Relaxed structures from a DFT study of Rh(CH2CHCH2)(CH2CHCH) adsorbed on Si-terminated MnP-type RhSi(011) (axes b < a < c)

They can include metastable forms and reference structures, such as a clean host or a free molecule. Learned potentials proposed many of the starting structures, and made any amorphous part.

A slab (C6H9Rh49Si48), relaxed in rev-vdW-DF2 with the first 48 atoms held:
112
Lattice="13.2151 0 0 -5.5688 11.9845 0 0 0 25" pbc="T T F"
Si 12.645 1.027 6
Si 5.431 1.414 6
Si 7.949 4.023 6
Si 0.735 4.41 6
Si 3.253 7.019 6
Si 9.255 7.406 6
Si -1.443 10.016 6
Si 4.559 10.403 6
Rh 10.353 0.718 6.726
Rh 1.421 2.201 6.726
Rh 5.657 3.714 6.726
Rh 9.94 5.197 6.726
Rh 0.961 6.71 6.726
Rh 5.244 8.194 6.726
Rh -3.735 9.707 6.726
Rh 0.548 11.19 6.726
Rh 3.475 0.243 6.992
Rh 7.711 1.756 6.992
Rh -1.221 3.239 6.992
Rh 3.015 4.752 6.992
Rh 7.298 6.235 6.992
Rh -1.681 7.748 6.992
Rh 2.602 9.231 6.992
Rh 6.838 10.744 6.992
Si 3.701 2.543 7.718
Si 9.702 2.93 7.718
Si -0.995 5.539 7.718
Si 5.006 5.926 7.718
Si 7.524 8.535 7.718
Si 0.31 8.922 7.718
Si 2.828 11.531 7.718
Si -4.386 11.918 7.718
Si 0.161 2.173 8.795
Si 6.162 2.559 8.795
Si 8.68 5.169 8.795
Si 1.466 5.556 8.795
Si 3.984 8.165 8.795
Si -3.23 8.552 8.795
Si -0.712 11.161 8.795
Si 5.289 11.548 8.795
Rh 6.848 0.35 9.521
Rh 11.084 1.863 9.521
Rh 2.152 3.346 9.521
Rh 6.388 4.859 9.521
Rh -2.544 6.343 9.521
Rh 1.692 7.856 9.521
Rh 5.975 9.339 9.521
Rh -3.004 10.852 9.521
Rh 4.222 1.392 9.73
Rh 8.437 2.921 9.721
Rh -0.47 4.39 9.738
Rh 3.747 5.92 9.737
Rh 8.043 7.37 9.721
Rh -0.955 8.919 9.73
Rh 3.354 10.387 9.73
Rh 7.562 11.925 9.68
Si 8.275 9.7 10.408
Si 9.127 0.714 10.488
Si 1.929 1.072 10.474
Si 4.426 3.702 10.486
Si 10.456 4.062 10.483
Si -0.276 6.707 10.472
Si 5.757 7.078 10.507
Si 1.048 10.08 10.476
Si 5.586 0.461 11.676
Si 11.626 0.834 11.674
Si 0.913 3.451 11.66
Si 6.995 3.788 11.671
Si 9.414 6.413 11.674
Si 2.314 6.773 11.673
Si 4.75 9.392 11.683
Si -2.456 9.802 11.74
Rh 6.769 10.583 12.028
Rh 7.711 1.554 12.22
Rh -1.719 7.559 12.237
Rh 2.422 9.153 12.238
Rh 3.272 0.15 12.255
Rh -1.387 3.143 12.261
Rh 3.004 4.559 12.264
Rh 7.108 6.169 12.267
Rh 8.781 8.599 12.382
Rh 0.691 1.171 12.467
Rh 5.007 2.641 12.505
Rh 9.219 4.117 12.464
Rh 0.302 5.637 12.488
Rh 4.533 7.169 12.502
Rh -0.184 10.156 12.49
Rh 4.143 11.587 12.487
Si 0.518 7.944 13.012
Si 2.692 2.303 13.066
Si 5.236 4.956 13.073
Si -2.002 5.301 13.052
Si 1.835 11.335 13.056
Si 6.544 8.459 13.289
Si -4.319 10.882 13.256
Si 9.897 1.919 13.366
Rh 12.056 0.094 14.242
C -5.001 11.03 14.994
C 6.453 9.021 15.116
C 9.881 1.91 15.301
H 5.388 8.995 15.411
H -0.623 2.494 15.453
C 7.028 10.384 15.475
H 8.895 1.514 15.588
H 9.944 2.96 15.636
H 6.953 8.257 15.746
H -4.45 11.649 15.712
C 10.997 1.08 15.867
C 12.334 1.511 15.858
H 6.779 10.645 16.517
H 10.708 0.277 16.555
H -0.172 1.104 16.582

A slab (C6H9Rh49Si48), relaxed in rev-vdW-DF2 with the first 48 atoms held:
112
Lattice="13.2151 0 0 -5.5688 11.9845 0 0 0 25" pbc="T T F"
Si 12.645 1.027 6
Si 5.431 1.414 6
Si 7.949 4.023 6
Si 0.735 4.41 6
Si 3.253 7.019 6
Si 9.255 7.406 6
Si -1.443 10.016 6
Si 4.559 10.403 6
Rh 10.353 0.718 6.726
Rh 1.421 2.201 6.726
Rh 5.657 3.714 6.726
Rh 9.94 5.197 6.726
Rh 0.961 6.71 6.726
Rh 5.244 8.194 6.726
Rh -3.735 9.707 6.726
Rh 0.548 11.19 6.726
Rh 3.475 0.243 6.992
Rh 7.711 1.756 6.992
Rh -1.221 3.239 6.992
Rh 3.015 4.752 6.992
Rh 7.298 6.235 6.992
Rh -1.681 7.748 6.992
Rh 2.602 9.231 6.992
Rh 6.838 10.744 6.992
Si 3.701 2.543 7.718
Si 9.702 2.93 7.718
Si -0.995 5.539 7.718
Si 5.006 5.926 7.718
Si 7.524 8.535 7.718
Si 0.31 8.922 7.718
Si 2.828 11.531 7.718
Si -4.386 11.918 7.718
Si 0.161 2.173 8.795
Si 6.162 2.559 8.795
Si 8.68 5.169 8.795
Si 1.466 5.556 8.795
Si 3.984 8.165 8.795
Si -3.23 8.552 8.795
Si -0.712 11.161 8.795
Si 5.289 11.548 8.795
Rh 6.848 0.35 9.521
Rh 11.084 1.863 9.521
Rh 2.152 3.346 9.521
Rh 6.388 4.859 9.521
Rh -2.544 6.343 9.521
Rh 1.692 7.856 9.521
Rh 5.975 9.339 9.521
Rh -3.004 10.852 9.521
Rh 4.221 1.384 9.736
Rh 8.437 2.919 9.732
Rh -0.466 4.4 9.738
Rh 3.758 5.945 9.726
Rh 8.05 7.39 9.726
Rh -0.953 8.916 9.732
Rh 3.345 10.377 9.747
Rh 7.569 11.906 9.734
Si 9.115 0.708 10.469
Si 1.947 1.066 10.509
Si 4.445 3.695 10.453
Si 10.441 4.083 10.46
Si -0.285 6.721 10.48
Si 5.764 7.095 10.486
Si 8.254 9.69 10.505
Si 1.046 10.064 10.509
Si 0.937 3.368 11.642
Si 2.25 6.762 11.588
Si 4.775 9.415 11.63
Si 5.573 0.432 11.696
Si 11.697 0.747 11.662
Si 6.965 3.763 11.678
Si 9.411 6.452 11.67
Si -2.398 9.783 11.695
Rh 2.988 4.571 12.129
Rh 7.683 1.547 12.244
Rh -1.411 3.13 12.219
Rh 7.084 6.144 12.232
Rh 3.277 0.175 12.318
Rh -1.67 7.545 12.273
Rh 2.423 9.09 12.272
Rh 6.831 10.533 12.261
Rh 0.308 5.526 12.421
Rh 0.691 1.147 12.472
Rh 4.957 2.615 12.478
Rh 9.204 4.143 12.468
Rh 4.469 7.151 12.508
Rh 8.826 8.604 12.524
Rh -0.17 10.1 12.525
Rh 4.126 11.592 12.468
Si 9.916 1.923 13.016
Si -2.002 5.313 13.019
Si 1.826 11.284 13.033
Si 5.191 4.912 13.062
Si -4.175 10.927 13.087
Si 2.644 2.458 13.319
Si 0.507 7.882 13.287
Si 6.552 8.284 13.286
Rh 2.24 6.497 14.114
C 5.031 8.202 14.365
H 4.552 9.192 14.409
H 1.018 2.761 15.138
C 2.069 3.093 15.082
C 4.362 7.246 15.193
H 0.088 5.036 15.281
C 2.163 4.538 15.493
H 4.888 6.32 15.458
C 1.061 5.394 15.63
H 2.642 2.493 15.811
C 3.12 7.53 15.818
H 2.766 8.565 15.793
H 3.076 4.791 16.043
H 1.014 6.122 16.442
H 2.872 6.984 16.732

A slab (C6H9Rh49Si48), relaxed in rev-vdW-DF2 with the first 48 atoms held:
112
Lattice="13.2151 0 0 -5.5688 11.9845 0 0 0 25" pbc="T T F"
Si 12.645 1.027 6
Si 5.431 1.414 6
Si 7.949 4.023 6
Si 0.735 4.41 6
Si 3.253 7.019 6
Si 9.255 7.406 6
Si -1.443 10.016 6
Si 4.559 10.403 6
Rh 10.353 0.718 6.726
Rh 1.421 2.201 6.726
Rh 5.657 3.714 6.726
Rh 9.94 5.197 6.726
Rh 0.961 6.71 6.726
Rh 5.244 8.194 6.726
Rh -3.735 9.707 6.726
Rh 0.548 11.19 6.726
Rh 3.475 0.243 6.992
Rh 7.711 1.756 6.992
Rh -1.221 3.239 6.992
Rh 3.015 4.752 6.992
Rh 7.298 6.235 6.992
Rh -1.681 7.748 6.992
Rh 2.602 9.231 6.992
Rh 6.838 10.744 6.992
Si 3.701 2.543 7.718
Si 9.702 2.93 7.718
Si -0.995 5.539 7.718
Si 5.006 5.926 7.718
Si 7.524 8.535 7.718
Si 0.31 8.922 7.718
Si 2.828 11.531 7.718
Si -4.386 11.918 7.718
Si 0.161 2.173 8.795
Si 6.162 2.559 8.795
Si 8.68 5.169 8.795
Si 1.466 5.556 8.795
Si 3.984 8.165 8.795
Si -3.23 8.552 8.795
Si -0.712 11.161 8.795
Si 5.289 11.548 8.795
Rh 6.848 0.35 9.521
Rh 11.084 1.863 9.521
Rh 2.152 3.346 9.521
Rh 6.388 4.859 9.521
Rh -2.544 6.343 9.521
Rh 1.692 7.856 9.521
Rh 5.975 9.339 9.521
Rh -3.004 10.852 9.521
Rh 4.22 1.382 9.721
Rh 8.438 2.923 9.732
Rh -0.47 4.39 9.734
Rh 3.758 5.951 9.741
Rh 8.052 7.387 9.718
Rh -0.953 8.91 9.735
Rh 3.35 10.379 9.731
Rh 7.566 11.903 9.73
Si 4.446 3.704 10.435
Si 9.12 0.709 10.468
Si 1.928 1.087 10.492
Si 10.445 4.081 10.468
Si -0.271 6.689 10.492
Si 5.781 7.094 10.484
Si 8.245 9.689 10.504
Si 1.055 10.066 10.477
Si 4.778 9.402 11.64
Si 5.591 0.438 11.656
Si 11.704 0.76 11.665
Si 0.929 3.399 11.691
Si 6.955 3.798 11.718
Si 9.396 6.449 11.669
Si 2.281 6.76 11.654
Si -2.414 9.771 11.679
Rh 2.943 4.517 12.1
Rh 3.282 0.164 12.239
Rh 7.693 1.567 12.24
Rh -1.392 3.15 12.242
Rh 7.086 6.134 12.234
Rh -1.69 7.555 12.257
Rh 2.425 9.133 12.255
Rh 6.828 10.54 12.264
Rh 4.981 2.608 12.42
Rh 0.701 1.153 12.481
Rh 9.215 4.146 12.479
Rh 0.33 5.624 12.537
Rh 4.472 7.129 12.48
Rh 8.816 8.608 12.521
Rh -0.172 10.14 12.494
Rh 4.131 11.6 12.472
Si 9.925 1.928 13.017
Si -1.997 5.323 13.018
Si 1.831 11.319 13.016
Si 0.529 7.931 13.071
Si -4.17 10.931 13.082
Si 5.133 4.894 13.215
Si 2.706 2.37 13.299
Si 6.522 8.293 13.278
C 5.08 8.06 14.436
Rh 3.262 5.73 14.481
H 4.461 8.955 14.587
H 0.845 4.465 15.046
C 2.836 2.568 15.201
H 3.801 2.08 15.429
C 4.827 7.001 15.4
H 5.663 6.335 15.645
H 2.058 1.948 15.683
C 1.683 4.788 15.674
C 2.804 3.959 15.786
C 3.663 6.956 16.202
H 2.973 7.808 16.182
H 1.433 5.51 16.454
H 3.476 4.115 16.637
H 3.665 6.379 17.13

A slab (C6H9Rh49Si48), relaxed in rev-vdW-DF2 with the first 48 atoms held:
112
Lattice="13.2151 0 0 -5.5688 11.9845 0 0 0 25" pbc="T T F"
Si 12.645 1.027 6
Si 5.431 1.414 6
Si 7.949 4.023 6
Si 0.735 4.41 6
Si 3.253 7.019 6
Si 9.255 7.406 6
Si -1.443 10.016 6
Si 4.559 10.403 6
Rh 10.353 0.718 6.726
Rh 1.421 2.201 6.726
Rh 5.657 3.714 6.726
Rh 9.94 5.197 6.726
Rh 0.961 6.71 6.726
Rh 5.244 8.194 6.726
Rh -3.735 9.707 6.726
Rh 0.548 11.19 6.726
Rh 3.475 0.243 6.992
Rh 7.711 1.756 6.992
Rh -1.221 3.239 6.992
Rh 3.015 4.752 6.992
Rh 7.298 6.235 6.992
Rh -1.681 7.748 6.992
Rh 2.602 9.231 6.992
Rh 6.838 10.744 6.992
Si 3.701 2.543 7.718
Si 9.702 2.93 7.718
Si -0.995 5.539 7.718
Si 5.006 5.926 7.718
Si 7.524 8.535 7.718
Si 0.31 8.922 7.718
Si 2.828 11.531 7.718
Si -4.386 11.918 7.718
Si 0.161 2.173 8.795
Si 6.162 2.559 8.795
Si 8.68 5.169 8.795
Si 1.466 5.556 8.795
Si 3.984 8.165 8.795
Si -3.23 8.552 8.795
Si -0.712 11.161 8.795
Si 5.289 11.548 8.795
Rh 6.848 0.35 9.521
Rh 11.084 1.863 9.521
Rh 2.152 3.346 9.521
Rh 6.388 4.859 9.521
Rh -2.544 6.343 9.521
Rh 1.692 7.856 9.521
Rh 5.975 9.339 9.521
Rh -3.004 10.852 9.521
Rh 4.22 1.391 9.737
Rh 8.441 2.914 9.75
Rh -0.47 4.398 9.737
Rh 3.74 5.918 9.734
Rh 8.054 7.397 9.739
Rh 3.36 10.39 9.688
Rh 7.567 11.914 9.727
Rh -0.939 8.935 9.783
Si 1.066 10.093 10.44
Si 9.117 0.7 10.496
Si 1.928 1.083 10.492
Si 4.423 3.705 10.482
Si 10.454 4.073 10.482
Si -0.272 6.709 10.514
Si 5.751 7.072 10.468
Si 8.238 9.715 10.476
Si 9.445 6.404 11.648
Si 4.744 9.435 11.646
Si -2.425 9.748 11.604
Si 5.623 0.439 11.658
Si 11.681 0.781 11.659
Si 0.916 3.459 11.672
Si 7.007 3.747 11.674
Si 2.261 6.785 11.714
Rh 2.445 9.144 12.095
Rh 3.319 0.146 12.246
Rh 7.119 6.123 12.235
Rh 6.827 10.551 12.249
Rh 7.691 1.523 12.299
Rh -1.389 3.157 12.261
Rh 3.003 4.561 12.267
Rh -1.699 7.536 12.332
Rh 8.813 8.533 12.418
Rh 0.685 1.16 12.487
Rh 5.009 2.621 12.494
Rh 9.229 4.139 12.499
Rh 0.315 5.631 12.504
Rh 4.523 7.144 12.476
Rh -0.205 10.087 12.537
Rh 4.14 11.6 12.506
Si 2.704 2.305 13.042
Si 5.233 4.93 13.033
Si 6.525 8.314 13.043
Si 9.927 1.924 13.057
Si -1.987 5.323 13.09
Si 1.863 11.214 13.103
Si -4.275 10.987 13.191
Si 0.591 7.939 13.298
Rh -2.589 9.798 14.061
C 0.417 10.699 14.494
H 0.147 11.694 14.874
C 1.009 8.313 15.134
H 2.021 7.976 15.429
C 0.816 9.762 15.416
C -3.463 8.692 15.725
H -3.3 7.614 15.75
H 0.315 7.731 15.774
H 8.705 9.005 15.765
C -2.555 10.953 15.965
H -3.53 11.442 16.03
C -2.439 9.562 16.184
H -1.699 11.6 16.159
H -1.474 9.146 16.487
H 0.973 10.095 16.454
